Relaxed surfaces of ZnGeN2 (Pna21)

Miller indices refer to the conventional cell with roughly a = 5.5 Å, b = 6.4 Å, c = 5.2 Å. A slab's termination, or an adsorbate's site, needn't be the most stable one. Unless it was free, the lattice is the bulk crystal's, which may come from another functional.

A (201) slab (20 Ge, 40 N and 20 Zn atoms), relaxed in r2SCAN with the first 30 atoms held:
80
Lattice="6.4248 0 0 0 11.7181 0 0 0 26.0284" pbc="T T F"
N 2.505 1.58 10.763
N 0.707 7.439 10.763
Zn 0.8 1.846 11.825
Ge 4.018 1.868 11.793
Zn 2.412 7.705 11.825
Ge 5.619 7.727 11.793
Zn 5.624 4.566 12.223
Zn 4.013 10.426 12.223
Ge 2.406 4.552 12.259
Ge 0.806 10.411 12.259
N 3.919 3.542 12.607
N 5.718 9.401 12.607
N 0.902 3.615 12.84
N 2.311 9.474 12.84
N 4.114 0.548 13.102
N 5.523 6.407 13.102
N 0.707 0.314 13.175
N 2.505 6.173 13.175
Zn 2.412 0.58 14.236
Ge 5.619 0.602 14.204
Zn 0.8 6.439 14.236
Ge 4.018 6.461 14.204
Zn 4.013 3.301 14.634
Zn 5.624 9.16 14.634
Ge 0.806 3.286 14.67
Ge 2.406 9.146 14.67
N 5.718 2.276 15.018
N 3.919 8.135 15.018
N 2.311 2.349 15.252
N 0.902 8.208 15.252
Ge 5.852 10.155 6.809
Zn 1.949 10.156 7.144
N 5.696 0.153 7.698
Zn 4.024 1.223 7.69
N 3.988 6.082 7.685
Zn 5.627 7.011 7.656
Ge 0.744 1.194 7.772
Ge 2.495 6.952 7.756
N 2.299 0.22 7.964
N 0.906 6.192 8.033
N 4.095 2.98 8.3
N 2.522 8.729 8.334
N 5.565 8.957 8.257
N 0.73 2.789 8.458
Ge 5.545 3.147 9.323
Zn 2.471 3.219 9.297
Zn 0.797 8.951 9.45
Ge 4.068 9.016 9.357
Zn 4.017 5.782 9.74
Ge 0.791 5.789 9.846
Ge 2.429 11.686 9.902
Zn 5.626 11.714 9.877
N 5.7 4.806 10.19
N 3.943 10.679 10.179
N 2.311 4.902 10.427
N 0.911 10.736 10.413
N 5.543 1.817 10.722
N 4.116 7.69 10.667
N 4.087 5.123 15.512
N 5.547 11.006 15.483
N 0.711 4.882 15.609
N 2.456 10.723 15.69
Ge 4.028 11.166 16.532
Ge 5.596 5.148 16.621
Zn 2.417 5.196 16.744
Zn 0.77 11.31 16.746
Zn 5.565 1.981 17.038
Ge 0.842 7.602 17.035
Ge 2.43 1.973 17.09
Zn 3.99 7.652 17.12
N 3.932 0.983 17.406
N 5.704 6.794 17.355
N 0.873 1.283 17.729
N 2.329 6.981 17.728
N 5.008 9.537 17.689
N 6.17 9.625 17.736
N 5.409 3.845 17.963
N 2.555 3.609 18.061
Zn 0.726 3.336 18.575
Ge 3.992 3.943 19.223

A (113) slab (28 Ge, 56 N and 28 Zn atoms), relaxed in r2SCAN with the first 40 atoms held:
112
Lattice="8.4228 0 0 2.1434 13.5004 0 0 0 24.9821" pbc="T T F"
N 4.511 10.624 10.551
Zn 3.738 12.497 10.561
N 5.244 3.609 10.849
Ge 6.317 5.13 10.822
N 9.801 9.78 10.902
Ge 9.15 11.512 10.975
N 2.144 2.463 11.138
Zn 3.306 4.142 11.228
Ge 6.168 10.55 11.375
N 7.434 1.619 11.489
N 6.701 8.767 11.511
Zn 8.738 3.186 11.626
Zn 3.206 9.617 11.759
N 4.558 0.85 11.997
Ge 5.777 2.256 12.018
N 3.865 7.69 11.959
N 9.412 6.788 12.147
Zn 8.639 8.661 12.157
Ge 2.795 1.294 12.418
N 3.865 13.274 12.445
N 6.279 5.944 12.499
Ge 5.628 7.677 12.571
N 9.188 12.128 12.734
Zn 8.207 0.306 12.825
Ge 2.646 6.714 12.972
N 3.179 4.931 13.108
N 6.055 11.284 13.086
Zn 7.36 12.851 13.223
Zn 8.107 5.781 13.356
N 8.766 3.855 13.556
N 3.179 10.515 13.593
Ge 4.398 11.921 13.614
N 5.89 2.953 13.744
Zn 5.117 4.825 13.754
N 8.766 9.438 14.042
Ge 9.839 10.959 14.015
N 2.757 2.108 14.095
Ge 2.106 3.841 14.168
N 5.666 8.292 14.331
Zn 6.828 9.971 14.421
N 1.052 4.805 7.197
N 3.976 5.785 7.192
N 6.686 12.253 7.206
Zn 4.268 7.685 7.449
Ge 8.256 13.179 7.489
N 6.373 3.813 7.7
Zn 8.857 6.428 7.711
Zn 7.194 10.324 7.7
N 3.793 11.378 7.718
N 9.091 10.177 7.937
Ge 5.087 12.597 7.891
Ge 5.506 5.28 7.975
Zn 1.88 11.71 8.019
Zn 8.233 3.557 8.054
Ge 2.649 4.724 8.065
N 5.755 9.032 8.088
N 3.22 3.001 8.35
N 0.391 1.84 8.753
Zn 5.111 2.691 8.784
N 3.096 8.57 8.831
Ge 4.331 9.964 8.805
N 5.918 0.873 8.936
Ge 9.747 9.029 9.167
Ge 2.12 1.916 9.313
N 8.678 7.478 9.269
N 2.802 0.167 9.351
Zn 6.718 8.018 9.54
N 5.639 6.281 9.555
Ge 7.606 0.921 9.743
N 2.517 5.472 9.888
N 10.237 12.617 9.937
Zn 3.763 7.013 10.036
Zn 6.783 13.416 10.182
Ge 9.278 6.051 10.434
N 7.385 11.537 10.437
N 8.068 4.691 10.473
Ge 7.568 2.829 14.535
Zn 3.815 8.934 14.578
N 8.075 1.072 14.735
N 2.535 7.426 14.699
Zn 4.601 1.794 14.78
N 8.083 6.687 15.223
Ge 9.311 8.1 15.242
N 7.344 13.463 15.158
Zn 1.589 0.96 15.389
N 4.455 12.596 15.362
N 5.241 5.618 15.677
Ge 6.334 7.171 15.696
N 9.78 11.788 15.721
Ge 6.95 0.023 15.851
N 2.189 4.498 15.946
Zn 8.749 5.121 16.16
Zn 3.327 6.191 16.181
N 7.464 3.607 16.336
Ge 6.074 12.602 16.289
N 6.654 10.797 16.395
Zn 3.172 11.523 16.434
Ge 5.747 4.135 16.541
Zn 8.564 10.552 16.721
N 9.536 8.919 16.866
Ge 2.766 3.117 17.004
N 4.573 2.89 17.078
Ge 5.59 9.532 17.177
N 1.721 1.771 17.301
N 6.243 7.932 17.31
N 3.837 9.923 17.288
Zn 8.272 1.955 17.488
N 6.956 0.63 17.557
Ge 2.698 8.474 17.59
Zn 5.139 1.021 17.908
N 5.854 13.311 17.933
N 3.122 6.848 17.992

A (103) slab (28 Ge, 56 N and 28 Zn atoms), relaxed in r2SCAN with the first 40 atoms held:
112
Lattice="6.4248 0 0 0 17.1436 0 0 0 25.3343" pbc="T T F"
N 2.311 11.034 10.702
Ge 0.806 12.109 10.948
Zn 4.013 12.145 10.932
N 0.707 0.665 11.09
N 4.114 0.883 11.203
Zn 0.8 2.704 11.208
Ge 4.018 2.742 11.2
N 3.919 8.551 11.308
N 0.902 8.438 11.526
Ge 2.406 9.514 11.772
Zn 5.624 9.549 11.756
N 2.505 15.213 11.914
Zn 2.412 0.108 12.032
Ge 5.619 0.146 12.024
N 5.523 15.431 12.027
N 5.718 5.955 12.132
N 2.311 5.843 12.35
Ge 0.806 6.918 12.596
Zn 4.013 6.953 12.58
N 0.707 12.618 12.739
Ge 4.018 14.694 12.848
N 4.114 12.835 12.851
Zn 0.8 14.656 12.856
N 3.919 3.36 12.956
N 0.902 3.247 13.174
Ge 2.406 4.322 13.42
Zn 5.624 4.358 13.404
N 2.505 10.022 13.563
N 5.523 10.24 13.675
Zn 2.412 12.06 13.68
Ge 5.619 12.098 13.672
N 5.718 0.764 13.78
N 2.311 0.651 13.998
Ge 0.806 1.727 14.244
Zn 4.013 1.762 14.228
N 0.707 7.426 14.387
N 4.114 7.644 14.5
Zn 0.8 9.465 14.504
Ge 4.018 9.503 14.497
N 3.919 15.312 14.605
N 2.53 13.66 6.928
N 5.681 4.463 7.102
N 5.514 13.832 7.106
Ge 6.093 15.519 7.188
Zn 0.808 12.874 7.304
Zn 2.168 15.444 7.292
N 2.331 4.296 7.478
Ge 0.74 5.025 7.82
Zn 4.037 5.136 7.752
Zn 5.66 2.633 7.886
Ge 3.991 13.095 7.859
N 0.712 11.111 7.967
N 4.079 11.276 8.039
N 3.969 1.809 8.145
N 0.919 1.7 8.226
Ge 2.433 2.709 8.453
Zn 2.387 10.408 8.544
N 2.494 8.488 8.724
N 5.554 8.713 8.846
Ge 5.595 10.546 8.76
N 5.717 16.323 8.849
N 2.292 16.255 9.069
Zn 4.018 0.197 9.211
Ge 0.779 0.229 9.274
Zn 0.801 7.917 9.407
N 0.71 5.876 9.467
Ge 4.027 7.965 9.498
N 4.113 6.09 9.559
N 3.912 13.752 9.676
N 0.883 13.65 9.949
Ge 2.39 14.677 10.116
Zn 5.619 14.694 10.078
N 2.496 3.267 10.309
Zn 2.431 5.288 10.333
Ge 5.599 5.322 10.368
N 5.532 3.495 10.467
N 5.705 11.159 10.578
N 0.859 15.221 14.897
Zn 2.448 6.766 15.005
Ge 2.417 16.253 15.071
Zn 5.564 16.404 15.085
N 2.495 4.834 15.239
Ge 5.619 6.857 15.287
N 5.542 5.03 15.374
N 5.709 12.656 15.424
N 2.311 12.629 15.771
Zn 4.004 13.686 15.833
Ge 0.771 13.638 15.862
N 0.757 2.21 16.058
N 4.147 2.474 16.183
Zn 0.823 4.184 16.221
Ge 4.008 4.292 16.161
N 3.921 10.11 16.285
Zn 5.667 10.97 16.392
N 0.953 10.059 16.585
Zn 2.508 1.548 16.684
N 2.576 16.685 16.925
N 5.479 0.005 17.025
N 5.736 7.517 17.122
Ge 2.529 11.241 17.138
Ge 5.681 1.872 17.245
Ge 0.849 8.453 17.323
Zn 3.992 8.456 17.298
N 5.045 14.556 17.397
N 6.274 14.534 17.462
Zn 0.768 16.385 17.504
N 3.91 5.108 17.832
N 2.337 7.637 17.892
Zn 5.674 5.692 18.144
Ge 2.318 5.8 18.131
N 0.895 4.824 18.202
Ge 4.13 16.364 18.154

A (101) slab (24 Ge, 48 N and 24 Zn atoms), relaxed in r2SCAN with the first 36 atoms held:
96
Lattice="7.5218 0 0 0 12.8497 0 0 0 25.2154" pbc="T T F"
N 5.184 2.311 10.733
N 4.939 5.718 10.726
N 5.184 8.736 10.733
N 4.939 12.143 10.726
Zn 1.75 0.8 11.188
N 0.657 2.505 11.223
Ge 1.725 4.018 11.218
Zn 1.75 7.225 11.188
N 0.657 8.93 11.223
Ge 1.725 10.443 11.218
N 0.651 5.523 11.468
N 0.651 11.948 11.468
Ge 4.881 0.806 11.793
Zn 4.851 4.013 11.817
Ge 4.881 7.231 11.793
Zn 4.851 10.438 11.817
N 3.212 0.902 12.611
N 2.967 3.919 12.605
N 3.212 7.326 12.611
N 2.967 10.344 12.605
N 6.206 0.707 13.101
Zn 7.3 2.412 13.066
Ge 7.275 5.619 13.096
N 6.206 7.132 13.101
Zn 7.3 8.837 13.066
Ge 7.275 12.044 13.096
N 6.201 4.114 13.346
N 6.201 10.539 13.346
Ge 2.909 2.406 13.672
Zn 2.879 5.624 13.695
Ge 2.909 8.831 13.672
Zn 2.879 12.049 13.695
N 1.24 2.311 14.489
N 0.995 5.718 14.483
N 1.24 8.736 14.489
N 0.995 12.143 14.483
N 1.45 2.391 6.94
N 1.238 12.177 6.87
N 4.62 2.429 7.409
N 4.589 8.866 7.419
Zn 5.585 0.791 7.602
Zn 5.511 7.229 7.639
Ge 5.457 3.921 7.728
N 4.616 5.512 7.728
Ge 5.445 10.353 7.738
N 4.637 11.943 7.742
Ge 1.311 0.838 7.859
Zn 1.314 3.865 8.061
Ge 1.225 6.642 8.098
Zn 1.215 10.838 8.145
N 7.17 7.301 8.83
N 6.947 10.31 8.839
N 7.163 0.879 8.858
N 6.935 3.932 8.858
Zn 3.681 2.381 9.223
Zn 3.63 8.823 9.213
N 2.604 0.725 9.341
Ge 3.703 5.629 9.331
N 2.578 7.108 9.334
Ge 3.673 12.085 9.316
N 2.626 4.132 9.589
N 2.601 10.541 9.572
Ge 6.865 2.361 9.905
Ge 6.875 8.797 9.916
Zn 6.816 12.072 9.928
Zn 6.804 5.597 9.972
Zn 5.303 0.827 14.896
Zn 5.329 7.26 14.929
N 4.247 2.509 14.99
Ge 5.289 4.042 14.957
N 4.207 8.913 14.999
Ge 5.309 10.362 14.986
N 4.272 5.555 15.263
N 4.333 11.953 15.273
Ge 0.972 0.836 15.539
Ge 0.951 7.232 15.535
Zn 0.917 10.351 15.637
Zn 0.974 4.03 15.68
N 6.825 7.364 16.313
N 6.825 0.946 16.431
N 6.536 3.867 16.396
N 6.483 10.23 16.465
Ge 3.058 11.936 16.615
N 2.32 0.709 16.78
Zn 3.131 2.478 16.783
Ge 3.164 5.641 16.841
N 2.193 7.138 16.809
Zn 3.168 8.805 16.931
Zn 6.612 12.01 16.951
Zn 6.418 5.651 17.129
N 2.307 4.118 17.191
N 2.264 10.491 17.159
Ge 6.095 2.375 17.445
Ge 6.709 8.681 17.721
N 4.733 6.557 17.893
N 4.72 7.77 17.876

A (121) slab (20 Ge, 40 N and 20 Zn atoms), relaxed in r2SCAN with the first 32 atoms held:
80
Lattice="7.5218 0 0 -0.3661 9.8855 0 0 0 27.2628" pbc="T T F"
N 6.161 0.945 11.373
N 0 8.353 11.375
N 4.189 3.541 11.519
N 1.972 6.01 11.525
N 6.499 5.51 11.695
N 4.527 8.107 11.842
N 0.955 2.851 11.853
N 2.927 0.508 12.003
Ge 1.853 1.676 12.984
Zn -0.144 4.17 12.964
Zn 5.406 6.645 12.969
Ge 3.459 9.094 12.988
Zn 6.249 1.224 13.377
Ge 4.246 3.714 13.362
Ge 2.274 6.181 13.358
Zn 0.333 8.635 13.373
N 3.944 5.498 13.816
N 2.217 7.976 13.814
N 0.611 0.686 13.96
N 5.916 3.155 13.966
N 2.921 2.655 14.137
N 0.949 5.252 14.283
N 4.533 9.882 14.294
N 6.505 7.538 14.444
Zn 3.8 1.315 15.406
Zn 1.828 3.79 15.41
Ge -0.119 6.239 15.429
Ge 5.431 8.707 15.425
Ge 0.668 0.859 15.804
Ge 6.218 3.326 15.799
Zn 4.277 5.78 15.815
Zn 2.305 8.255 15.819
N 2.56 6.27 7.066
N -0.047 8.166 7.162
Ge 1.365 7.335 7.925
Zn -0.32 9.719 8.171
Ge 3.251 5.212 8.252
Ge 2.288 1.987 8.357
Zn 6.108 7.112 8.358
Zn 0.393 4.408 8.812
Ge 3.806 9.466 8.837
N 3.93 1.328 8.895
N 2.274 3.79 8.916
N 0.288 6.299 9.127
N 5.493 8.917 9.122
N 2.469 8.328 9.227
N 4.647 5.742 9.305
N 0.93 1.097 9.371
N 6.515 3.363 9.574
Ge 7.37 2.075 10.525
Ge 5.454 4.52 10.503
Zn 3.428 7.03 10.514
Zn 1.431 9.514 10.539
Zn 4.299 1.636 10.908
Ge 0.298 6.559 10.93
Zn 2.315 4.056 10.984
Ge 5.858 9.04 10.957
N 6.142 5.109 16.243
N 0.354 2.635 16.274
N 2.335 0.321 16.385
N 4.162 7.704 16.352
N 6.487 9.714 16.554
N 0.95 7.023 16.728
N 4.952 2.392 16.788
N 2.955 4.709 16.875
Zn 5.553 0.721 17.715
Ge 3.607 3.229 17.662
Ge 1.794 5.82 17.943
Zn -0.235 8.44 17.977
Zn 0.831 3.068 18.232
Zn 6.485 5.645 18.23
Ge 2.59 0.425 18.297
Ge 4.195 7.847 18.267
N 2.553 2.243 18.645
N 5.863 7.331 18.649
N 3.888 9.625 18.667
N 0.546 4.821 18.811
N 2.892 6.777 19.048
N 0.837 9.538 19.185
Zn 1.774 8.071 19.812
